Relaxed crystal structures

AlSi7O5N7 (P1), relaxed in r2SCAN:
{"group": "P1", "cell": {"a": 8.962, "b": 5.499, "c": 4.875, "alpha": 90.16, "beta": 90.34, "gamma": 91}, "sites": [["Al", "1a", 0.18, 0.151, 0.27], ["Si", "1a", 0.8313, 0.8553, 0.7684], ["Si", "1a", 0.1851, 0.8337, 0.7822], ["Si", "1a", 0.8268, 0.1576, 0.269], ["Si", "1a", 0.6847, 0.6533, 0.2693], ["Si", "1a", 0.3391, 0.3527, 0.7788], ["Si", "1a", 0.684, 0.3499, 0.7657], ["Si", "1a", 0.3345, 0.6472, 0.2683], ["O", "1a", 0.2358, 0.1138, 0.6365], ["N", "1a", 0.7902, 0.8779, 0.1116], ["N", "1a", 0.2254, 0.8586, 0.1168], ["N", "1a", 0.7837, 0.124, 0.6126], ["N", "1a", 0.7314, 0.6228, 0.6117], ["N", "1a", 0.3053, 0.3725, 0.1142], ["N", "1a", 0.7172, 0.3761, 0.1124], ["N", "1a", 0.2841, 0.6142, 0.6118], ["O", "1a", 0.9988, 0.2316, 0.2321], ["O", "1a", 0.0094, 0.8152, 0.7106], ["O", "1a", 0.5099, 0.7255, 0.2388], ["O", "1a", 0.5079, 0.2916, 0.6961]]}

YSiB3O8 (P212121), relaxed in r2SCAN:
{"group": "P2_12_12_1", "cell": {"a": 7.77, "b": 7.494, "c": 8.476}, "sites": [["Y", "4a", 0.38, 0.2516, 0.335], ["B", "4a", 0.2543, 0.4301, 0.671], ["B", "4a", 0.2654, 0.074, 0.6665], ["Si", "4a", 0.0514, 0.922, 0.4405], ["B", "4a", 0.0562, 0.5507, 0.4415], ["O", "4a", 0.1994, 0.9965, 0.3234], ["O", "4a", 0.1957, 0.4961, 0.3267], ["O", "4a", 0.127, 0.9422, 0.6182], ["O", "4a", 0.1183, 0.55, 0.6104], ["O", "4a", 0.4132, 0.0795, 0.5651], ["O", "4a", 0.4007, 0.4297, 0.5638], ["O", "4a", 0.5102, 0.2746, 0.9016], ["O", "4a", 0.1779, 0.2482, 0.6698]]}

YSiB3O8 (P212121), relaxed in LDA:
{"group": "P2_12_12_1", "cell": {"a": 7.681, "b": 7.423, "c": 8.392}, "sites": [["Y", "4a", 0.3782, 0.2516, 0.3346], ["B", "4a", 0.2523, 0.4298, 0.6719], ["B", "4a", 0.2631, 0.0738, 0.6669], ["Si", "4a", 0.0493, 0.922, 0.4401], ["B", "4a", 0.0546, 0.5498, 0.4417], ["O", "4a", 0.1997, 0.9981, 0.3238], ["O", "4a", 0.1952, 0.4949, 0.3271], ["O", "4a", 0.1249, 0.9416, 0.6194], ["O", "4a", 0.1164, 0.551, 0.6111], ["O", "4a", 0.4114, 0.081, 0.5645], ["O", "4a", 0.3984, 0.4274, 0.5633], ["O", "4a", 0.5128, 0.2757, 0.8995], ["O", "4a", 0.1747, 0.2482, 0.6719]]}

ScSiB3O8 (P212121), relaxed in r2SCAN:
{"group": "P2_12_12_1", "cell": {"a": 7.649, "b": 7.315, "c": 8.265}, "sites": [["Sc", "4a", 0.3745, 0.2528, 0.3328], ["B", "4a", 0.2478, 0.4314, 0.6721], ["B", "4a", 0.258, 0.0717, 0.6682], ["Si", "4a", 0.0449, 0.924, 0.4416], ["B", "4a", 0.0496, 0.5486, 0.4437], ["O", "4a", 0.1946, 1.0062, 0.3241], ["O", "4a", 0.1904, 0.4843, 0.3254], ["O", "4a", 0.1217, 0.9331, 0.6243], ["O", "4a", 0.1145, 0.558, 0.6143], ["O", "4a", 0.404, 0.0836, 0.5577], ["O", "4a", 0.3928, 0.4232, 0.5566], ["O", "4a", 0.5142, 0.2756, 0.8938], ["O", "4a", 0.1639, 0.2479, 0.6785]]}

YSiB3O8 (P21/c), relaxed in r2SCAN:
{"group": "P2_1/n", "cell": {"a": 8.485, "b": 7.786, "c": 7.482, "beta": 89.26}, "sites": [["Y", "4e", 0.0866, 0.3838, 0.2412], ["B", "4e", 0.4124, 0.2505, 0.4241], ["B", "4e", 0.4276, 0.2713, 0.0675], ["Si", "4e", 0.1933, 0.0568, 0.9237], ["B", "4e", 0.1894, 0.0536, 0.5509], ["O", "4e", 0.07, 0.2035, 0.9963], ["O", "4e", 0.0821, 0.1917, 0.4947], ["O", "4e", 0.3721, 0.1306, 0.9377], ["O", "4e", 0.3582, 0.1137, 0.5433], ["O", "4e", 0.3183, 0.4108, 0.0762], ["O", "4e", 0.3125, 0.4035, 0.4284], ["O", "4e", 0.6521, 0.5083, 0.2293], ["O", "4e", 0.4214, 0.1795, 0.243]]}

ScSiB3O8 (P21/c), relaxed in r2SCAN:
{"group": "P2_1/n", "cell": {"a": 8.288, "b": 7.663, "c": 7.3, "beta": 88.85}, "sites": [["Sc", "4e", 0.0862, 0.382, 0.2367], ["B", "4e", 0.4143, 0.2443, 0.4247], ["B", "4e", 0.43, 0.2639, 0.0634], ["Si", "4e", 0.1952, 0.0518, 0.926], ["B", "4e", 0.1906, 0.0479, 0.549], ["O", "4e", 0.0704, 0.2012, 0.0061], ["O", "4e", 0.0831, 0.1866, 0.4836], ["O", "4e", 0.3789, 0.1263, 0.9272], ["O", "4e", 0.3624, 0.1078, 0.5491], ["O", "4e", 0.3119, 0.4013, 0.08], ["O", "4e", 0.3073, 0.3969, 0.4223], ["O", "4e", 0.6442, 0.5113, 0.2297], ["O", "4e", 0.4301, 0.1658, 0.2417]]}

ScSiB3O8 (Pna21), relaxed in r2SCAN:
{"group": "Pna2_1", "cell": {"a": 7.649, "b": 8.296, "c": 7.3}, "sites": [["Sc", "4a", 0.3781, 0.0875, 0.25], ["B", "4a", 0.2506, 0.4119, 0.4236], ["B", "4a", 0.2552, 0.4303, 0.0618], ["Si", "4a", 0.052, 0.1903, 0.9186], ["B", "4a", 0.0484, 0.1937, 0.5423], ["O", "4a", 0.2026, 0.0716, 0.0012], ["O", "4a", 0.1878, 0.0796, 0.4767], ["O", "4a", 0.1196, 0.3772, 0.9258], ["O", "4a", 0.1149, 0.3598, 0.5485], ["O", "4a", 0.3954, 0.3111, 0.0681], ["O", "4a", 0.403, 0.3083, 0.4094], ["O", "4a", 0.5117, 0.6429, 0.2198], ["O", "4a", 0.1647, 0.4292, 0.2395]]}

ScSiB3O8 (P21/c), relaxed in r2SCAN:
{"group": "P2_1/c", "cell": {"a": 7.355, "b": 8.198, "c": 7.721, "beta": 90.4}, "sites": [["Sc", "4e", 0.2861, 0.0838, 0.3917], ["B", "4e", 0.4215, 0.4232, 0.261], ["B", "4e", 0.0636, 0.4207, 0.2541], ["Si", "4e", 0.9215, 0.1988, 0.0391], ["B", "4e", 0.5461, 0.1912, 0.052], ["O", "4e", 0.0092, 0.0664, 0.1697], ["O", "4e", 0.4949, 0.0808, 0.1968], ["O", "4e", 0.9228, 0.3824, 0.122], ["O", "4e", 0.5391, 0.3657, 0.114], ["O", "4e", 0.0685, 0.288, 0.3836], ["O", "4e", 0.4101, 0.3169, 0.4102], ["O", "4e", 0.2797, 0.6539, 0.5175], ["O", "4e", 0.2404, 0.4326, 0.1707]]}

BiSiB3O8 (P21/c), relaxed in LDA:
{"group": "P2_1/n", "cell": {"a": 8.483, "b": 7.677, "c": 7.652, "beta": 89.36}, "sites": [["Bi", "4e", 0.0965, 0.3836, 0.2376], ["B", "4e", 0.412, 0.2509, 0.4214], ["B", "4e", 0.4268, 0.2698, 0.0695], ["Si", "4e", 0.1961, 0.0587, 0.9173], ["B", "4e", 0.1913, 0.0566, 0.5573], ["O", "4e", 0.0744, 0.2146, 0.9701], ["O", "4e", 0.0866, 0.2008, 0.5205], ["O", "4e", 0.3729, 0.1344, 0.9426], ["O", "4e", 0.3587, 0.1151, 0.5395], ["O", "4e", 0.3264, 0.4202, 0.0755], ["O", "4e", 0.3212, 0.4113, 0.4304], ["O", "4e", 0.6658, 0.5183, 0.2284], ["O", "4e", 0.3999, 0.1809, 0.243]]}

LuSiB3O8 (P21/c), relaxed in r2SCAN:
{"group": "P2_1/n", "cell": {"a": 8.427, "b": 7.744, "c": 7.417, "beta": 89.25}, "sites": [["Lu", "4e", 0.086, 0.3829, 0.2409], ["B", "4e", 0.413, 0.2484, 0.4246], ["B", "4e", 0.4283, 0.269, 0.0664], ["Si", "4e", 0.1935, 0.055, 0.9248], ["B", "4e", 0.1896, 0.0517, 0.55], ["O", "4e", 0.0697, 0.202, 1.0008], ["O", "4e", 0.0822, 0.1901, 0.4903], ["O", "4e", 0.3739, 0.1289, 0.9347], ["O", "4e", 0.3594, 0.1118, 0.5456], ["O", "4e", 0.3162, 0.4076, 0.0776], ["O", "4e", 0.3103, 0.4009, 0.4261], ["O", "4e", 0.649, 0.509, 0.2294], ["O", "4e", 0.4253, 0.1748, 0.2429]]}

LuSiB3O8 (Pna21), relaxed in r2SCAN:
{"group": "Pna2_1", "cell": {"a": 7.734, "b": 8.426, "c": 7.419}, "sites": [["Lu", "4a", 0.3811, 0.0862, 0.25], ["B", "4a", 0.2557, 0.4103, 0.4264], ["B", "4a", 0.2602, 0.4293, 0.0676], ["Si", "4a", 0.0553, 0.1896, 0.9213], ["B", "4a", 0.0518, 0.1922, 0.5473], ["O", "4a", 0.2041, 0.0711, 0.9992], ["O", "4a", 0.1897, 0.0792, 0.4875], ["O", "4a", 0.1221, 0.3734, 0.9364], ["O", "4a", 0.1186, 0.3571, 0.548], ["O", "4a", 0.4003, 0.3142, 0.0685], ["O", "4a", 0.4082, 0.3121, 0.4165], ["O", "4a", 0.5098, 0.6482, 0.2245], ["O", "4a", 0.1741, 0.4247, 0.2438]]}
